Relaxed structures: I41/amd TiO2(101) on Fd-3m MgSc2S4(110)

4 cells of TiO2(101) on 1 of MgSc2S4(110), with [010] along [1-10]; the film is strained by +3.8% and −0.7% in the plane and −1.3% along its normal. The learned potential PET-MAD placed the film on the substrate, for up to three pairs of terminations. DFT then relaxed up to 6 Å on each side of the interface, with the rest of the substrate held and the rest of the film rigid, and the same atoms of each slab alone.

The interface (10 Mg, 96 O, 40 S, 20 Sc and 48 Ti atoms), relaxed in r2SCAN+rVV10:
214
Lattice="7.5195 0 0 0 10.6342 0 0 0 53.76" pbc="T T F"
S 3.776 6.367 6.986
S 3.757 1.553 7.323
Sc 3.76 4.106 7.506
Mg 3.76 7.926 8.816
S 1.918 3.827 9.119
S 5.599 3.829 9.124
S 1.801 9.395 9.062
S 5.714 9.401 9.067
Sc 2.06 1.17 9.165
Sc 5.458 1.175 9.164
Mg -0.001 5.178 9.39
S 0.001 1.29 10.716
Sc 0 9.346 10.829
S 3.757 1.477 10.937
Sc 3.76 4.069 11.016
S 3.759 6.582 11.038
S 7.518 6.778 11.076
Mg 3.76 0 12.827
Mg 0 2.659 12.827
S 1.991 4.066 12.827
S 5.529 4.066 12.827
Sc 1.88 6.646 12.827
Sc 5.64 6.646 12.827
S 1.769 9.226 12.827
S 5.751 9.226 12.827
S 3.76 6.568 14.595
S 0 6.725 14.595
Sc 3.76 3.988 14.706
Sc 0 9.305 14.706
S 0 1.251 14.817
S 3.76 1.408 14.817
Sc 1.88 1.329 16.586
Sc 5.64 1.329 16.586
S 1.991 3.909 16.586
S 5.529 3.909 16.586
Mg 0 5.317 16.586
Mg 3.76 7.976 16.586
S 1.769 9.383 16.586
S 5.751 9.383 16.586
S 0 1.251 18.355
S 3.76 1.408 18.355
Sc 3.76 3.988 18.466
Sc 0 9.305 18.466
S 3.76 6.568 18.577
S 0 6.725 18.577
Mg 3.785 10.458 20.184
Mg 7.503 2.665 20.341
S 1.97 4.084 20.311
S 5.509 4.079 20.326
Sc 1.886 6.654 20.341
S 1.759 9.184 20.33
Sc 5.646 6.662 20.36
S 5.83 9.211 20.411
S 3.639 1.431 22.027
S 0.023 6.667 22.142
Sc 3.702 4.065 22.176
S 3.775 6.596 22.152
S 0.055 1.182 22.302
Sc 0.135 9.213 22.387
Sc 5.444 1.075 23.663
S 5.59 3.554 23.832
Sc 2.021 1.235 23.861
S 1.941 3.926 24.119
Mg 7.231 5.284 24.117
S 1.982 9.418 24.114
Mg 4.046 8.066 24.226
S 6.01 9.438 24.244
S 3.839 1.362 25.627
S 5.283 6.251 25.571
Sc 3.973 3.913 25.822
O 5.468 3.868 27.241
O 2.345 4.038 27.236
O 3.88 9.2 27.217
O 0.118 9.299 27.242
O 0.134 6.129 27.834
Ti 3.888 0.247 27.925
Ti 5.757 5.703 27.931
O 1.98 0.805 28.015
O 5.769 0.791 28.004
Ti 0.108 0.265 28.091
Ti 1.984 5.62 28.171
O 3.847 6.111 28.19
O 0.127 2.354 28.429
O 1.976 7.617 28.567
O 5.77 7.588 28.592
Ti 0.116 8.071 28.633
O 3.869 2.252 28.688
Ti 2.052 2.667 28.718
Ti 5.782 2.702 28.71
Ti 3.868 8.053 28.689
O 5.891 4.59 29.515
O 3.872 9.912 29.54
O 1.8 4.583 29.592
O 0.107 9.917 29.583
O 1.96 2.393 30.637
O 5.792 2.385 30.641
O 0.129 7.71 30.649
O 3.854 7.718 30.662
Ti 5.764 4.222 31.39
Ti 3.872 9.527 31.425
Ti 1.983 4.217 31.486
O 3.867 4.637 31.538
Ti 0.112 9.51 31.474
O 1.992 9.96 31.614
O 5.75 9.95 31.613
O 0.107 4.634 31.681
O 3.869 0.844 32.041
O 5.745 6.146 32.044
O 0.114 0.819 32.066
O 1.994 6.129 32.067
Ti 1.99 1.226 32.223
Ti 5.75 1.226 32.223
Ti 0.11 6.543 32.223
Ti 3.87 6.543 32.223
O 1.991 3.089 32.977
O 5.751 3.089 32.977
O 0.111 8.406 32.977
O 3.871 8.406 32.977
O 1.991 0.912 34.118
O 5.751 0.912 34.118
O 0.111 6.229 34.118
O 3.871 6.229 34.118
Ti 1.99 2.776 34.872
Ti 5.75 2.776 34.872
Ti 0.111 8.093 34.872
Ti 3.87 8.093 34.872
O 0.111 3.181 35.048
O 3.871 3.181 35.048
O 1.991 8.498 35.048
O 5.75 8.498 35.048
O 1.991 4.684 35.518
O 5.75 4.684 35.518
O 0.111 10.001 35.518
O 3.871 10.001 35.518
Ti 0.11 5.09 35.693
Ti 3.87 5.09 35.693
Ti 1.99 10.408 35.693
Ti 5.75 10.408 35.693
O 1.991 1.636 36.447
O 5.751 1.636 36.447
O 0.111 6.953 36.447
O 3.871 6.953 36.447
O 0.111 4.777 37.589
O 3.871 4.777 37.589
O 1.991 10.094 37.589
O 5.751 10.094 37.589
Ti 1.99 1.323 38.342
Ti 5.75 1.323 38.342
Ti 0.111 6.64 38.342
Ti 3.87 6.64 38.342
O 0.111 1.728 38.519
O 3.871 1.728 38.519
O 1.991 7.045 38.519
O 5.75 7.045 38.519
O 1.991 3.232 38.988
O 5.75 3.232 38.988
O 0.111 8.549 38.988
O 3.871 8.549 38.988
Ti 0.11 3.638 39.163
Ti 3.87 3.638 39.163
Ti 1.99 8.955 39.163
Ti 5.75 8.955 39.163
O 1.991 0.184 39.917
O 5.751 0.184 39.917
O 0.111 5.501 39.917
O 3.871 5.501 39.917
O 0.111 3.324 41.059
O 3.871 3.324 41.059
O 1.991 8.641 41.059
O 5.751 8.641 41.059
Ti 0.111 5.187 41.812
Ti 3.87 5.187 41.812
Ti 1.99 10.504 41.812
Ti 5.75 10.504 41.812
O 0.111 0.275 41.989
O 3.871 0.275 41.989
O 1.991 5.593 41.989
O 5.75 5.593 41.989
O 1.991 1.781 42.406
O 5.751 1.781 42.406
O 0.112 7.098 42.406
O 3.871 7.098 42.406
Ti 0.115 2.224 42.572
Ti 3.874 2.224 42.572
Ti 1.994 7.541 42.572
Ti 5.754 7.541 42.572
O 0.11 3.996 43.4
O 3.87 3.996 43.4
O 1.99 9.313 43.4
O 5.749 9.313 43.4
O 0.11 1.761 44.456
O 3.87 1.761 44.456
O 1.99 7.078 44.456
O 5.75 7.078 44.456
Ti 0.103 3.628 45.43
Ti 3.863 3.628 45.43
Ti 1.983 8.945 45.43
Ti 5.743 8.945 45.43
O 1.989 4.055 45.489
O 5.749 4.055 45.489
O 0.109 9.372 45.489
O 3.869 9.372 45.489
Ti 0.108 0.773 45.939
Ti 3.868 0.773 45.939
Ti 1.988 6.09 45.939
Ti 5.748 6.09 45.939
O 1.989 0.225 46.138
O 5.748 0.225 46.138
O 0.109 5.543 46.138
O 3.869 5.543 46.138
O 0.106 2.376 46.81
O 3.866 2.376 46.81
O 1.986 7.693 46.81
O 5.746 7.693 46.81

The strained slab of I41/amd TiO2(101) alone (96 O and 48 Ti atoms), relaxed in r2SCAN+rVV10:
144
Lattice="7.5195 0 0 0 10.6342 0 0 0 33.6" pbc="T T F"
O 1.996 3.992 7.002
O 5.755 3.991 7.002
O 0.116 9.309 7.002
O 3.875 9.309 7.002
O 1.995 0.835 7.681
O 5.755 0.836 7.681
O 0.115 6.153 7.68
O 3.875 6.153 7.681
Ti 0.115 0.28 7.855
Ti 3.874 0.279 7.855
Ti 1.994 5.597 7.855
Ti 5.754 5.597 7.855
O 0.116 2.317 8.318
O 3.875 2.317 8.318
O 1.995 7.634 8.317
O 5.755 7.634 8.318
Ti 1.994 2.742 8.391
Ti 5.754 2.742 8.39
Ti 0.116 8.06 8.39
Ti 3.875 8.058 8.392
O 0.115 9.944 9.35
O 1.993 4.628 9.35
O 5.754 4.628 9.35
O 3.874 9.945 9.351
O 1.996 2.39 10.415
O 5.755 2.391 10.414
O 0.115 7.708 10.415
O 3.875 7.708 10.414
Ti 1.996 4.155 11.237
Ti 5.756 4.154 11.237
Ti 0.115 9.471 11.237
Ti 3.874 9.472 11.238
O 0.115 4.605 11.398
O 3.874 4.605 11.397
O 1.994 9.922 11.398
O 5.755 9.922 11.398
O 0.115 0.804 11.844
O 3.875 0.803 11.844
O 1.995 6.12 11.844
O 5.755 6.12 11.844
Ti 1.993 1.194 12.005
Ti 5.753 1.194 12.005
Ti 0.114 6.511 12.005
Ti 3.873 6.511 12.005
O 1.994 3.057 12.758
O 5.754 3.057 12.758
O 0.114 8.374 12.758
O 3.874 8.374 12.758
O 1.994 0.88 13.9
O 5.754 0.88 13.9
O 0.114 6.197 13.9
O 3.874 6.197 13.9
Ti 1.994 2.743 14.654
Ti 5.753 2.743 14.654
Ti 0.114 8.06 14.654
Ti 3.874 8.06 14.654
O 0.114 3.148 14.83
O 3.874 3.148 14.83
O 1.994 8.465 14.83
O 5.754 8.465 14.83
O 1.994 4.652 15.3
O 5.754 4.652 15.3
O 0.114 9.969 15.3
O 3.874 9.969 15.3
Ti 0.114 5.058 15.475
Ti 3.873 5.058 15.475
Ti 1.993 10.375 15.475
Ti 5.753 10.375 15.475
O 1.994 1.604 16.228
O 5.754 1.604 16.228
O 0.114 6.921 16.228
O 3.874 6.921 16.228
O 0.114 4.744 17.37
O 3.874 4.744 17.37
O 1.994 10.061 17.37
O 5.754 10.061 17.37
Ti 1.994 1.29 18.124
Ti 5.753 1.29 18.124
Ti 0.114 6.607 18.124
Ti 3.874 6.607 18.124
O 0.114 1.696 18.3
O 3.874 1.696 18.3
O 1.994 7.013 18.3
O 5.754 7.013 18.3
O 1.994 3.199 18.77
O 5.754 3.199 18.77
O 0.114 8.516 18.77
O 3.874 8.516 18.77
Ti 0.114 3.605 18.945
Ti 3.873 3.605 18.945
Ti 1.993 8.922 18.945
Ti 5.753 8.922 18.945
O 1.994 0.151 19.698
O 5.754 0.151 19.698
O 0.114 5.468 19.698
O 3.874 5.468 19.698
O 0.114 3.291 20.84
O 3.874 3.291 20.84
O 1.994 8.608 20.84
O 5.754 8.608 20.84
Ti 0.114 5.155 21.594
Ti 3.874 5.155 21.594
Ti 1.994 10.472 21.594
Ti 5.753 10.472 21.594
O 0.114 0.243 21.77
O 3.874 0.243 21.77
O 1.994 5.56 21.77
O 5.754 5.56 21.77
O 1.995 1.749 22.188
O 5.754 1.749 22.188
O 0.115 7.066 22.188
O 3.874 7.066 22.188
Ti 0.118 2.191 22.354
Ti 3.877 2.191 22.354
Ti 1.998 7.508 22.354
Ti 5.757 7.508 22.354
O 0.113 3.964 23.181
O 3.873 3.964 23.181
O 1.993 9.281 23.181
O 5.753 9.281 23.181
O 0.114 1.728 24.238
O 3.873 1.728 24.238
O 1.993 7.045 24.238
O 5.753 7.045 24.238
Ti 0.106 3.595 25.212
Ti 3.866 3.595 25.212
Ti 1.986 8.912 25.212
Ti 5.746 8.912 25.212
O 1.992 4.022 25.271
O 5.752 4.022 25.271
O 0.113 9.339 25.271
O 3.872 9.339 25.271
Ti 0.111 0.741 25.721
Ti 3.871 0.741 25.721
Ti 1.991 6.058 25.721
Ti 5.751 6.058 25.721
O 1.992 0.193 25.92
O 5.752 0.193 25.92
O 0.112 5.51 25.92
O 3.872 5.51 25.92
O 0.109 2.344 26.592
O 3.869 2.344 26.592
O 1.989 7.661 26.592
O 5.749 7.661 26.592
